Relaxed point defects in AuAgSc2O4 (R-3m)

Each is one defect in a periodic cell, named by the atoms that it adds and removes. Nearby atoms may have rearranged, and its site needn't be the most stable one. Unless it was free, the lattice is the bulk crystal's, which may come from another functional.

N in place of one O atom (Ag9Au9NO35Sc18, charge +1), loosely relaxed in r2SCAN+rVV10:
72
Lattice="4.8065 8.3251 0 -4.8065 8.3251 0 0 3.7 12.273" pbc="T T T"
Au -1.644 2.857 0
Au 0.013 5.574 0.004
Au -1.587 8.353 0.017
Au 0.012 11.146 0.046
Au 1.638 8.313 0.067
O -1.692 13.867 1.916
O -3.311 11.092 2.032
O 3.081 11.297 2.046
O 1.714 13.816 1.994
O -0.066 16.762 2.017
O 0.029 5.592 2.058
O 1.671 8.28 2.144
O -1.602 8.379 2.056
O 0.026 11.191 2.117
Sc 0.071 14.817 2.579
Sc 3.165 9.493 2.837
Sc -1.691 12.023 2.955
Sc -0.043 3.756 3.077
Sc 1.606 6.405 3.09
Sc -1.584 6.538 3.073
Sc -3.237 9.272 3.12
Sc 0.004 9.285 3.057
Sc 1.526 12.159 3.259
O -0.104 1.86 4.049
O -3.251 7.396 3.97
O 1.533 4.579 4.075
O -1.61 4.705 4.126
O 0.045 7.427 4.085
O -1.612 10.206 4.059
O 1.624 10.221 4.076
N -0.339 13.323 4.163
O -1.156 14.649 4.244
Ag 1.576 4.582 6.145
Ag 0.025 7.407 6.14
Ag -1.588 10.204 6.129
Ag 1.608 10.206 6.148
Ag 4.756 10.164 6.113
Ag 1.599 15.708 6.067
Ag -1.607 4.666 6.181
Ag 0.048 12.901 6.154
Ag -1.419 15.413 6.174
O 0.011 7.394 8.187
O -1.575 10.186 8.192
O 1.599 10.188 8.204
O 0.027 12.937 8.233
O -3.18 12.96 8.205
O 3.206 12.958 8.226
O -1.602 15.725 8.19
O 1.615 15.703 8.158
O 0.012 18.51 8.17
Sc 0.018 5.552 9.22
Sc -1.592 8.324 9.182
Sc 1.607 8.327 9.199
Sc -3.186 11.102 9.198
Sc 3.214 11.104 9.21
Sc 0.02 16.648 9.175
Sc 0.014 11.103 9.264
Sc -1.582 13.877 9.26
Sc 1.611 13.876 9.262
O 0.021 3.695 10.221
O -1.58 6.49 10.242
O 1.612 6.485 10.236
O -3.194 9.249 10.2
O 0.005 9.236 10.238
O 3.226 9.245 10.173
O -1.601 12.025 10.256
O 1.627 12.023 10.29
O 0.015 14.824 10.266
Au -0.022 3.747 12.242
Au -3.156 9.244 12.227
Au 3.164 9.229 12.179
Au 1.559 6.475 12.266

N in place of one O atom (Ag19Au19NO75Sc38, charge -1), loosely relaxed in r2SCAN+rVV10:
152
Lattice="11.2151 8.3251 0 -1.6022 13.8751 0 1.6022 6.4751 12.273" pbc="T T T"
Au 0 0.003 0.005
Au 3.207 5.551 0.003
Au 6.409 5.553 0.001
Au 1.603 8.327 0
Au 4.811 8.329 0.004
Au 3.206 11.101 0.003
Au 6.408 11.106 0.004
Au 4.805 13.88 0.005
Au 8.009 13.879 0.001
Au 9.614 16.65 -0.001
Au 3.209 16.65 0.002
Au 6.411 16.651 0.001
O 1.614 2.813 2.033
O -0.001 5.555 2.036
O 3.21 5.551 2.042
O 1.602 8.327 2.039
O 4.809 8.33 2.043
O 7.973 8.317 2.036
O 0.028 11.075 2.033
O 3.209 11.102 2.041
O 6.407 11.105 2.043
O 9.602 11.14 2.032
O 1.641 13.867 2.036
O 4.806 13.88 2.045
O 8.008 13.877 2.041
O 9.612 16.649 2.039
O 3.208 16.651 2.042
O 6.411 16.65 2.041
O 4.804 19.425 2.04
O 7.983 19.398 2.035
N 9.613 22.202 1.99
Sc 1.603 6.476 3.041
Sc 4.81 6.479 3.047
Sc 9.645 9.235 2.975
Sc 3.204 9.255 3.046
Sc 11.215 12.02 3.048
Sc -0.032 14.784 2.977
Sc 9.613 14.8 3.045
Sc 4.81 17.579 3.049
Sc 9.613 20.389 2.974
Sc -0.005 9.256 3.061
Sc 6.416 9.257 3.067
Sc 1.595 12.031 3.053
Sc 4.804 12.031 3.052
Sc 8.012 12.022 3.067
Sc 3.197 14.806 3.069
Sc 6.409 14.803 3.051
Sc 1.603 17.57 3.064
Sc 8.017 17.58 3.066
Sc 6.415 20.355 3.054
O 1.602 4.636 4.074
O 0.002 7.394 4.071
O 3.203 7.402 4.07
O 6.403 7.4 4.082
O 1.607 10.173 4.079
O 4.798 10.181 4.079
O 7.996 10.188 4.079
O 11.215 10.189 4.068
O 0.007 12.947 4.07
O 3.207 12.949 4.084
O 6.402 12.958 4.081
O 9.615 12.959 4.079
O 1.616 15.737 4.079
O 4.814 15.732 4.081
O 8.012 15.719 4.079
O 3.211 18.508 4.077
O 6.404 18.499 4.083
O 9.614 18.484 4.076
O 8.003 21.273 4.07
Ag 1.602 4.628 6.132
Ag 3.209 7.404 6.128
Ag 1.605 10.18 6.137
Ag 4.807 10.18 6.139
Ag 8.008 10.179 6.135
Ag 0.003 12.95 6.127
Ag 3.208 12.952 6.143
Ag 6.405 12.955 6.142
Ag 9.612 12.954 6.138
Ag 1.607 15.727 6.133
Ag 4.812 15.727 6.141
Ag 8.01 15.725 6.139
Ag 11.215 15.728 6.129
Ag 3.209 18.503 6.137
Ag 6.405 18.5 6.143
Ag 9.612 18.5 6.132
Ag 4.807 21.276 6.142
Ag 8.007 21.274 6.129
Ag 9.612 24.055 6.126
O 3.214 7.406 8.189
O 1.604 10.183 8.198
O 4.81 10.18 8.201
O 8.013 10.176 8.199
O 3.208 12.952 8.204
O 6.411 12.953 8.203
O 9.612 12.951 8.199
O 1.604 15.723 8.197
O 4.809 15.725 8.203
O 8.008 15.729 8.201
O 11.209 15.732 8.19
O 0 18.494 8.191
O 3.208 18.5 8.199
O 6.408 18.501 8.205
O 9.611 18.506 8.197
O 4.811 21.275 8.203
O 8.011 21.276 8.195
O 11.216 21.278 8.192
O 9.613 24.048 8.192
Sc 1.603 8.322 9.219
Sc 4.807 8.328 9.223
Sc 3.205 11.102 9.226
Sc 6.411 11.102 9.225
Sc 1.601 13.875 9.221
Sc 4.809 13.876 9.23
Sc 8.015 13.879 9.225
Sc 11.222 13.882 9.223
Sc -0.001 16.651 9.219
Sc 3.203 16.652 9.222
Sc 6.408 16.652 9.23
Sc 9.613 16.654 9.221
Sc 1.596 19.431 9.221
Sc 4.805 19.426 9.229
Sc 8.009 19.429 9.225
Sc 11.215 19.428 9.22
Sc 6.411 22.201 9.225
Sc 9.613 22.201 9.219
Sc 8.015 24.977 9.221
O 1.603 6.48 10.203
O 3.204 9.25 10.227
O 6.411 9.253 10.233
O 1.601 12.027 10.231
O 4.809 12.026 10.236
O 8.015 12.028 10.232
O 3.203 14.802 10.232
O 6.411 14.802 10.236
O 9.617 14.805 10.229
O 1.6 17.578 10.226
O 4.804 17.576 10.235
O 8.012 17.579 10.235
O 11.216 17.578 10.225
O 3.201 20.354 10.229
O 6.408 20.353 10.236
O 9.613 20.353 10.231
O 8.014 23.127 10.232
O 11.215 23.126 10.23
O 9.615 25.903 10.227
Au 3.209 9.261 12.269
Au 1.598 12.03 12.271
Au 9.604 14.799 12.271
Au 1.608 17.57 12.268
Au 11.213 17.589 12.268
Au 3.216 20.35 12.271
Au 9.606 25.893 12.27

One O vacancy (Ag9Au9O35Sc18, charge +2), loosely relaxed in r2SCAN+rVV10:
71
Lattice="4.8065 8.3251 0 -4.8065 8.3251 0 0 3.7 12.273" pbc="T T T"
Au 3.232 5.634 0
Au 1.699 8.305 0.006
Au -1.695 8.362 0.007
Au 1.528 13.973 0
Au 0.015 16.662 0.254
O -0.002 5.557 2.023
O -1.632 8.344 2.04
O 1.632 8.338 2.039
O -3.201 11.063 2.031
O -0.002 11.099 2.003
O 3.202 11.059 2.026
O -1.574 13.903 2.037
O 1.565 13.903 2.035
Sc -0.001 3.704 3.022
Sc -1.6 6.476 3.047
Sc 1.599 6.475 3.047
Sc 0 9.243 2.994
Sc -1.61 12.033 2.984
Sc 1.607 12.032 2.979
Sc -3.1 9.311 3.169
Sc 3.098 9.309 3.167
Sc -0.003 14.683 3.178
O -0.001 1.794 4.004
O -1.61 4.618 4.032
O 1.608 4.616 4.035
O -3.256 7.433 4.023
O -0.002 7.414 4.05
O 3.254 7.432 4.025
O -1.566 10.202 4.08
O 1.567 10.202 4.078
O 0.001 12.908 4.079
Ag -0.004 7.411 6.129
Ag -3.192 12.951 6.105
Ag 3.191 12.953 6.106
Ag -1.577 15.745 6.126
Ag 1.585 15.746 6.128
Ag 0.004 18.461 6.1
Ag -1.573 10.188 6.161
Ag 1.581 10.184 6.16
Ag 0.003 12.927 6.159
O -0.002 7.411 8.192
O -1.591 10.175 8.217
O 1.591 10.177 8.215
O 0.003 12.938 8.216
O -3.182 12.959 8.159
O 3.186 12.96 8.162
O -1.605 15.73 8.193
O 1.612 15.73 8.199
O 0.003 18.485 8.159
Sc 0.006 5.524 9.189
Sc -1.595 8.328 9.224
Sc 1.604 8.325 9.218
Sc -3.226 11.119 9.206
Sc 3.233 11.116 9.205
Sc -1.604 13.877 9.206
Sc 1.609 13.877 9.207
Sc 0.003 16.657 9.206
Sc 0.003 11.103 9.253
O 0.004 3.706 10.211
O -1.584 6.457 10.245
O 1.597 6.461 10.241
O 3.217 9.267 10.245
O 0.004 14.807 10.232
O 0.007 9.244 10.259
O -3.214 9.271 10.251
O -1.624 12.036 10.258
O 1.632 12.031 10.257
Au -0.005 14.808 12.245
Au -1.54 6.374 12.266
Au 0.008 9.248 12.269
Au -3.225 14.717 12.266

One Ag vacancy (Ag8Au9O36Sc18, charge -1), loosely relaxed in r2SCAN+rVV10:
71
Lattice="4.8065 8.3251 0 -4.8065 8.3251 0 0 3.7 12.273" pbc="T T T"
Au -3.199 5.554 0.012
Au 3.206 5.553 0.005
Au 0.003 16.642 0.003
O -0.001 5.557 2.033
O -1.594 8.317 2.03
O 1.594 8.317 2.028
O -3.19 11.106 2.037
O 0 11.083 2.04
O 3.188 11.104 2.039
O -1.614 13.881 2.044
O -0.003 16.627 2.041
O 1.611 13.879 2.052
Sc -0.001 3.697 3.022
Sc -3.207 9.248 3.018
Sc 0.001 9.249 3.049
Sc 3.202 9.247 3.023
Sc -1.602 6.473 3.056
Sc 1.604 6.472 3.052
Sc -1.565 12.046 3.108
Sc 1.565 12.042 3.114
Sc -0.004 14.754 3.121
O 0 1.848 4.053
O -1.586 4.626 4.077
O 1.589 4.626 4.073
O -3.194 7.411 4.075
O 0.003 7.4 4.08
O 3.193 7.41 4.08
O -1.606 10.16 4.067
O 1.607 10.159 4.076
O 0.002 12.945 4.072
Ag 0 1.848 6.119
Ag -1.552 4.623 6.135
Ag 1.556 4.626 6.129
Ag -3.177 7.441 6.135
Ag 0.005 7.402 6.147
Ag 3.181 7.437 6.135
Ag -1.624 10.135 6.125
Ag 1.63 10.138 6.132
O 0.001 7.4 8.212
O -1.609 10.161 8.185
O 1.617 10.164 8.187
O -3.217 12.947 8.187
O 3.223 12.948 8.193
O 0.006 12.954 8.195
O -1.601 15.739 8.191
O 1.612 15.74 8.195
O 0.005 18.498 8.187
Sc 0.002 11.143 9.144
Sc -1.561 13.853 9.15
Sc 0.007 5.553 9.245
Sc -1.596 8.327 9.248
Sc 1.606 8.324 9.24
Sc -3.193 11.101 9.211
Sc 3.21 11.101 9.212
Sc 1.572 13.856 9.158
Sc 0.008 16.648 9.218
O 0.008 3.692 10.232
O -1.609 6.468 10.231
O 1.625 6.47 10.229
O -3.207 9.258 10.239
O 0.008 9.271 10.226
O 3.217 9.255 10.234
O -1.606 12.021 10.219
O 1.617 12.017 10.216
O 0.003 14.813 10.227
Au 0.004 9.261 12.264
Au -1.602 12.023 12.258
Au 1.605 12.022 12.257
Au -3.19 14.804 12.269
Au 0.001 14.801 12.27
Au 3.198 14.799 12.272

One Sc vacancy (Ag9Au9O36Sc17, charge -3), relaxed in r2SCAN+rVV10:
71
Lattice="4.8065 8.3251 0 -4.8065 8.3251 0 0 3.7 12.273" pbc="T T T"
Au -1.595 2.772 0.01
Au -3.167 5.56 0.013
Au 3.171 5.554 0.016
Au -3.202 11.1 0.01
Au 0 11.064 0.024
O -1.596 8.314 2.038
O 1.595 8.315 2.037
O -0.003 16.641 2.041
O -0.002 5.541 2.051
O -3.203 11.11 2.062
O -0.003 11.114 2.079
O 3.201 11.108 2.062
O -1.598 13.856 2.072
O 1.597 13.858 2.069
Sc 1.601 6.471 3.048
Sc -3.203 9.244 3.023
Sc 0 9.245 3.037
Sc 3.201 9.245 3.029
Sc 0 14.794 3.043
Sc -0.001 3.7 3.066
Sc -1.603 6.47 3.05
Sc -1.602 12.024 3.074
Sc 1.602 12.024 3.069
O 0.002 1.83 4.045
O -3.21 7.408 4.047
O 3.21 7.405 4.048
O -1.598 4.627 4.091
O 1.597 4.628 4.09
O 0.001 7.4 4.074
O -1.605 10.159 4.063
O 1.604 10.162 4.063
O 0.002 12.953 4.088
Ag 0.007 1.872 6.107
Ag -3.17 7.387 6.108
Ag 3.175 7.381 6.111
Ag -1.598 10.165 6.133
Ag 1.602 10.169 6.134
Ag -1.593 4.628 6.177
Ag 0.005 7.396 6.164
Ag 0.006 12.948 6.153
Ag -3.205 12.955 6.176
O -1.791 15.61 8.094
O 1.814 15.601 8.087
O 0.004 18.725 8.088
O 0.004 7.397 8.213
O -1.582 10.179 8.172
O 1.587 10.18 8.173
O -3.198 12.947 8.22
O 0.003 12.931 8.185
O 3.206 12.947 8.221
Sc 0.004 5.548 9.189
Sc -1.677 8.319 9.212
Sc 1.686 8.318 9.213
Sc -3.241 11.026 9.211
Sc 3.251 11.026 9.211
Sc -1.558 13.947 9.221
Sc 1.568 13.947 9.22
Sc 0.005 11.099 9.268
O 0.005 9.239 10.224
O -1.607 12.027 10.223
O 1.618 12.028 10.22
O 0.006 3.705 10.256
O -1.585 6.469 10.266
O 1.599 6.47 10.266
O -3.04 9.336 10.308
O 3.038 9.345 10.313
O 0.007 14.613 10.319
Au -1.602 12.019 12.248
Au 1.604 12.023 12.244
Au -0.002 9.242 12.255
Au 4.805 12.021 12.268

One Au vacancy (Ag9Au8O36Sc18, charge -1), loosely relaxed in r2SCAN+rVV10:
71
Lattice="4.8065 8.3251 0 -4.8065 8.3251 0 0 3.7 12.273" pbc="T T T"
Au -1.6 2.772 -0.001
Au -1.6 8.329 -0.001
Au -3.197 11.1 0.002
Au -0.002 11.099 0.004
O -0.002 5.547 2.035
O -1.594 8.323 2.034
O 1.588 8.319 2.031
O -3.202 11.111 2.037
O -0.003 11.098 2.046
O 3.201 11.111 2.029
O -1.615 13.863 2.032
O 1.609 13.866 2.029
O 0.002 16.651 2.059
Sc 0 3.698 3.05
Sc -1.603 6.476 3.046
Sc 1.602 6.475 3.046
Sc -3.245 9.23 2.992
Sc 3.245 9.228 2.98
Sc -0.002 14.846 2.979
Sc -0.001 9.253 3.07
Sc -1.599 12.022 3.072
Sc 1.599 12.022 3.065
O -0.003 1.871 4.073
O -1.6 4.627 4.075
O 1.597 4.628 4.079
O -3.189 7.388 4.067
O 0 7.395 4.077
O 3.188 7.392 4.064
O -1.609 10.17 4.079
O 1.612 10.171 4.072
O 0.002 12.961 4.07
Ag -3.199 7.395 6.127
Ag -0.002 7.392 6.142
Ag 3.198 7.395 6.123
Ag -1.612 10.174 6.141
Ag 1.611 10.176 6.133
Ag 4.804 10.174 6.133
Ag -3.198 12.954 6.144
Ag 0 12.957 6.129
Ag 3.197 12.954 6.139
O -0.004 7.383 8.203
O -1.618 10.18 8.204
O 1.611 10.181 8.197
O -3.188 12.96 8.201
O -0.003 12.956 8.193
O 3.185 12.961 8.199
O -1.6 15.721 8.189
O 1.597 15.723 8.193
O 0 18.476 8.192
Sc -1.601 8.325 9.207
Sc 1.598 8.325 9.197
Sc -0.001 11.099 9.2
Sc -1.606 13.874 9.227
Sc 1.602 13.873 9.221
Sc -0.003 16.652 9.218
Sc -0.001 5.493 9.292
Sc -3.256 11.128 9.289
Sc 3.252 11.125 9.282
O -0.004 3.698 10.222
O -1.61 6.482 10.24
O 1.611 6.485 10.238
O -3.204 9.24 10.238
O 3.199 9.24 10.231
O 0.002 9.252 10.222
O -1.592 12.028 10.238
O 1.593 12.026 10.235
O 0.001 14.803 10.233
Au 0.002 9.25 12.265
Au 3.194 9.248 12.267
Au 1.599 12.018 12.269
Au 1.599 17.576 12.271

One interstitial O atom (Ag9Au9O37Sc18, charge -2), loosely relaxed in r2SCAN+rVV10:
73
Lattice="4.8065 8.3251 0 -4.8065 8.3251 0 0 3.7 12.273" pbc="T T T"
Au -1.559 8.355 0.076
Au 1.56 8.352 0.072
Au -0.005 11.055 0.058
O -0.013 5.491 1.955
O -3.266 11.121 1.962
O 3.241 11.122 1.962
O -1.577 13.89 1.989
O 1.562 13.886 1.996
O -0.01 16.615 2.005
O -1.54 8.367 2.116
O 1.52 8.368 2.114
O -0.01 11.021 2.106
Sc -1.599 6.472 2.966
Sc 1.579 6.47 2.956
Sc -3.208 9.262 2.978
Sc 3.187 9.261 2.977
Sc -1.623 12.012 2.967
Sc 1.599 12.011 2.975
Sc -0.013 3.698 3.088
Sc -0.01 14.795 3.087
Sc -0.015 9.249 3.6
O -0.009 1.836 4.038
O -1.624 4.633 4.03
O 1.605 4.633 4.026
O -0.004 7.14 4.022
O -3.203 7.401 4.041
O 3.186 7.399 4.039
O -1.834 10.308 4.034
O 1.812 10.3 4.035
O -0.011 12.938 4.047
O -0.022 9.241 5.585
Ag 0 1.869 6.121
Ag -1.596 4.61 6.11
Ag 1.593 4.61 6.11
Ag 0.045 7.075 6.136
Ag -3.196 7.407 6.099
Ag 3.184 7.393 6.1
Ag -0.019 12.915 6.118
Ag 1.868 10.31 6.165
Ag -1.857 10.362 6.16
O 0.004 7.371 8.215
O -3.182 12.942 8.206
O 0.001 12.946 8.2
O 3.189 12.942 8.207
O -1.587 15.711 8.174
O 1.593 15.712 8.17
O 0.004 18.502 8.219
O -1.618 10.215 8.258
O 1.623 10.212 8.263
Sc 0.005 5.551 9.182
Sc -1.596 8.329 9.151
Sc 1.603 8.327 9.158
Sc -3.192 11.104 9.244
Sc 0.004 11.108 9.242
Sc 3.205 11.104 9.243
Sc -1.591 13.871 9.232
Sc 1.6 13.87 9.227
Sc 0.006 16.643 9.204
O 0.005 3.718 10.232
O -1.607 6.485 10.191
O 1.615 6.482 10.196
O -3.198 9.224 10.215
O 0.003 9.234 10.188
O 3.211 9.225 10.211
O -1.592 12.046 10.287
O 1.601 12.046 10.285
O 0.005 14.805 10.259
Au -1.592 6.487 12.22
Au 1.585 6.479 12.222
Au -0.011 9.221 12.215
Au -1.588 17.569 12.239
Au 1.587 17.565 12.247
Au 4.802 12.019 12.258

One interstitial O atom (Ag9Au9O37Sc18, charge -1, atomic moments summing to 0.9 μB), relaxed in r2SCAN+rVV10:
73
Lattice="4.8065 8.3251 0 -4.8065 8.3251 0 0 3.7 12.273" pbc="T T T"
Au -1.556 8.359 0.074
Au 1.563 8.353 0.059
Au -0.003 11.059 0.051
O -0.015 5.497 1.967
O -3.258 11.119 1.98
O 3.224 11.114 1.986
O -1.57 13.893 1.99
O 1.57 13.877 2.005
O -0.014 16.626 2.017
O -1.537 8.371 2.124
O 1.515 8.367 2.101
O -0.016 11.012 2.101
Sc 1.59 6.47 2.935
Sc -1.605 6.465 2.97
Sc -3.219 9.261 2.983
Sc 3.175 9.254 2.989
Sc -1.617 12.026 2.953
Sc 1.587 12.003 2.988
Sc -0.016 3.697 3.087
Sc -0.005 14.8 3.089
Sc -0.04 9.236 3.515
O -0.015 1.836 4.049
O -1.628 4.63 4.044
O 1.606 4.637 4.036
O 0.018 7.17 4.039
O -3.196 7.405 4.043
O 3.183 7.396 4.045
O -1.801 10.313 4.056
O 1.737 10.255 4.063
O -0.013 12.939 4.053
O -0.218 9.139 5.635
Ag 1.586 4.614 6.112
Ag 0.126 7.066 6.111
Ag 4.784 10.182 6.124
Ag -1.839 10.445 6.135
Ag 3.183 12.928 6.116
Ag -0.002 12.953 6.122
Ag -1.591 15.716 6.106
Ag 1.585 15.718 6.1
Ag 1.797 10.26 6.166
O 0.031 7.363 8.178
O -1.613 10.231 8.213
O 1.626 10.204 8.248
O -3.185 12.939 8.192
O 3.204 12.949 8.198
O 0.013 12.95 8.201
O -1.58 15.717 8.178
O 1.6 15.712 8.167
O 0.02 18.509 8.207
Sc -1.583 8.332 9.122
Sc 0.014 5.552 9.204
Sc 1.613 8.328 9.181
Sc 0.012 11.109 9.241
Sc 3.213 11.105 9.232
Sc -1.585 13.873 9.228
Sc 1.613 13.876 9.237
Sc 0.019 16.65 9.208
Sc -3.185 11.105 9.262
O 0.008 3.715 10.234
O -1.59 6.502 10.194
O 1.621 6.48 10.204
O -3.172 9.226 10.209
O -0.003 9.233 10.184
O 3.222 9.234 10.209
O -1.585 12.045 10.284
O 1.613 12.041 10.273
O 0.011 14.808 10.254
Au -1.592 6.495 12.231
Au 1.589 6.482 12.233
Au -0.016 9.227 12.216
Au -1.58 17.577 12.236
Au 1.601 17.565 12.247
Au 4.804 12.025 12.265

One interstitial Ag atom (Ag10Au9O36Sc18, charge +1), loosely relaxed in r2SCAN+rVV10:
73
Lattice="4.8065 8.3251 0 -4.8065 8.3251 0 0 3.7 12.273" pbc="T T T"
Au -0.011 5.618 0.004
Au -1.859 8.174 0.047
Au -3.2 11.11 0.03
Au 3.155 11.066 0.006
Au -0.001 11.384 0.048
Au 1.566 13.879 0
Au 2.623 7.748 0.488
O -0.023 5.592 2.037
O 3.163 11.102 2.038
O -1.649 13.807 2.033
O 1.577 13.889 2.029
O 0.044 16.727 2.042
O -1.67 8.338 2.072
O -3.213 11.108 2.063
O -0.046 11.152 2.07
O 1.503 8.388 2.151
Sc -0.03 3.723 3.02
Sc -0.026 14.815 3.014
Sc -1.637 6.491 3.08
Sc 1.552 6.499 3.113
Sc -3.235 9.277 3.143
Sc -0.05 9.281 3.091
Sc 3.165 9.287 3.11
Sc -1.64 12.046 3.137
Sc 1.573 12.049 3.079
O -0.043 1.897 4.101
O -1.621 4.639 4.063
O 1.545 4.649 4.102
O -3.256 7.394 4.085
O -0.056 7.416 4.111
O 3.205 7.404 4.053
O -1.628 10.198 4.125
O 1.566 10.222 4.103
O -0.018 13 4.086
Ag -1.599 4.632 6.123
Ag 3.19 7.394 6.13
Ag -0.04 12.993 6.145
Ag 1.574 15.73 6.142
Ag 1.571 4.65 6.163
Ag -0.044 7.409 6.169
Ag -1.632 10.172 6.172
Ag 1.591 10.188 6.152
Ag 4.768 10.211 6.158
O -0.033 7.412 8.227
O 1.607 10.149 8.197
O -1.625 10.154 8.214
O 3.225 12.949 8.183
O -3.202 12.97 8.22
O -0.064 12.978 8.206
O -1.625 15.702 8.201
O 1.605 15.742 8.196
O -0.029 18.511 8.212
Sc 1.602 13.868 9.148
Sc -0.014 5.561 9.21
Sc 1.583 8.32 9.204
Sc -3.219 11.1 9.192
Sc -0.001 11.094 9.156
Sc -0.013 16.65 9.177
Sc -1.622 8.328 9.284
Sc 3.186 11.108 9.266
Sc -1.621 13.884 9.27
O 1.595 12.026 10.113
O 0.023 3.731 10.246
O -1.635 6.452 10.247
O 3.19 9.208 10.238
O -3.243 9.26 10.245
O -0.001 9.279 10.247
O 1.583 6.487 10.27
O -1.644 11.989 10.268
O 0.011 14.846 10.269
Ag 0.543 12.605 11.892
Au -4.605 12.211 12.263
Au -1.657 17.318 12.252

One interstitial Sc atom (Ag9Au9O36Sc19, charge +3), loosely relaxed in r2SCAN+rVV10:
73
Lattice="4.8065 8.3251 0 -4.8065 8.3251 0 0 3.7 12.273" pbc="T T T"
Au -1.557 8.363 0.017
Au 4.737 8.369 0.02
Au 1.598 13.802 0.001
Sc 1.612 10.16 0.921
O 0.003 5.541 2.004
O 1.599 8.443 2.036
O 0.103 11.031 2.017
O 3.093 11.029 2.028
O -3.213 11.102 2.006
O 1.589 13.79 2.04
O -1.619 13.867 2.003
O -1.543 8.367 2.052
O -0.083 16.693 2.057
Sc 0.006 3.704 3.04
Sc -1.615 6.474 2.974
Sc 1.595 6.458 3.043
Sc -3.212 9.243 2.997
Sc -1.622 12.028 3.032
Sc -0.004 14.801 2.986
Sc -0.077 9.208 3.319
Sc 3.265 9.21 3.336
Sc 1.595 12.1 3.312
O 1.597 4.621 4.027
O -3.21 7.393 3.998
O 0.045 1.886 4.096
O -1.556 4.65 4.073
O -0.005 7.336 4.078
O 3.193 7.334 4.087
O -1.657 10.211 4.089
O 1.59 10.176 4.139
O -0.062 12.973 4.073
Ag -1.56 4.643 6.136
Ag -3.212 7.397 6.076
Ag 0.012 7.359 6.143
Ag -3.202 12.933 6.118
Ag -0.045 12.965 6.137
Ag -4.757 10.217 6.166
Ag -1.651 10.212 6.162
Ag 1.598 10.169 6.196
Ag -1.62 15.679 6.153
O 1.602 15.724 8.143
O 0.023 7.407 8.189
O -1.621 10.199 8.213
O 1.605 10.165 8.231
O -3.203 12.92 8.189
O -0.001 12.944 8.185
O 3.208 12.942 8.183
O -1.617 15.73 8.198
O 0.02 18.524 8.216
Sc -1.605 8.332 9.147
Sc 0.01 5.542 9.165
Sc 1.604 8.323 9.226
Sc -0.008 11.104 9.198
Sc 3.217 11.105 9.201
Sc -1.609 13.863 9.169
Sc 1.606 13.879 9.152
Sc 0.012 16.659 9.151
Sc -3.202 11.104 9.291
O -1.597 6.483 10.176
O 1.607 6.458 10.236
O -3.198 9.217 10.248
O 3.229 9.249 10.24
O -0.017 9.25 10.234
O 1.603 12.04 10.209
O 0.002 14.806 10.187
O -0.015 3.723 10.27
O -1.583 12.043 10.268
Au -1.178 6.701 12.16
Au -0.033 9.296 12.25
Au 1.629 11.533 12.181
Au -0.374 15.032 12.167
Au -3.184 14.757 12.252
Au -1.562 17.598 12.254

One interstitial Sc atom (Ag9Au9O36Sc19, charge +2, atomic moments summing to 0.8 μB), loosely relaxed in r2SCAN+rVV10:
73
Lattice="4.8065 8.3251 0 -4.8065 8.3251 0 0 3.7 12.273" pbc="T T T"
Au 4.789 8.331 0.004
Au -1.515 8.411 0.044
Au 1.583 13.757 0.02
Sc 1.256 10.358 0.899
O -0.036 5.587 1.997
O 1.486 8.54 2.002
O -3.314 11.11 1.999
O 2.958 11.092 1.985
O -1.672 13.962 2.004
O -0.095 16.711 2.041
O -1.561 8.441 2.087
O 1.53 13.8 2.065
O 0.097 11.04 2.315
Sc -1.66 6.517 2.931
Sc -1.655 12.053 2.907
Sc -0.056 3.744 3.02
Sc 1.543 6.506 3.05
Sc -3.26 9.282 3.028
Sc -0.05 14.836 3.008
Sc 3.184 9.262 3.208
Sc -0.107 9.269 3.438
Sc 1.53 12.125 3.41
O 1.558 4.65 3.987
O -3.243 7.422 4.002
O -0.048 1.919 4.061
O -1.577 4.706 4.071
O -0.057 7.341 4.099
O 3.14 7.414 4.064
O -1.747 10.27 4.118
O -0.154 13.037 4.091
O 1.624 10.181 4.237
Ag -1.508 4.636 6.119
Ag -3.178 7.407 6.07
Ag -4.771 10.197 6.139
Ag -3.18 12.923 6.081
Ag -0.081 12.95 6.136
Ag -1.612 15.707 6.137
Ag 0.029 7.339 6.156
Ag -1.67 10.224 6.182
Ag 1.661 10.142 6.263
O 1.708 15.693 8.122
O 0.094 7.369 8.194
O -1.542 10.148 8.229
O 0.068 12.845 8.164
O -3.112 12.867 8.16
O 3.308 12.868 8.157
O -1.559 15.691 8.196
O 0.101 18.462 8.197
O 1.668 10.112 8.274
Sc 0.095 5.489 9.143
Sc 1.69 13.812 9.106
Sc -1.53 8.28 9.174
Sc 0.065 11.049 9.241
Sc 3.301 11.044 9.205
Sc -1.511 13.816 9.168
Sc 0.097 16.587 9.154
Sc 1.676 8.27 9.253
Sc -3.127 11.052 9.28
O 0.16 14.707 10.069
O -1.508 6.421 10.167
O 1.652 6.391 10.225
O 0.053 9.192 10.246
O 3.306 9.219 10.238
O 1.695 11.984 10.213
O 0.069 3.674 10.25
O -3.136 9.169 10.255
O -1.519 12.006 10.283
Au -0.686 15.192 11.986
Au 1.462 6.37 12.245
Au -1.332 6.635 12.176
Au 1.635 11.683 12.217
Au -0.015 9.265 12.251
Au 3.242 9.378 12.255
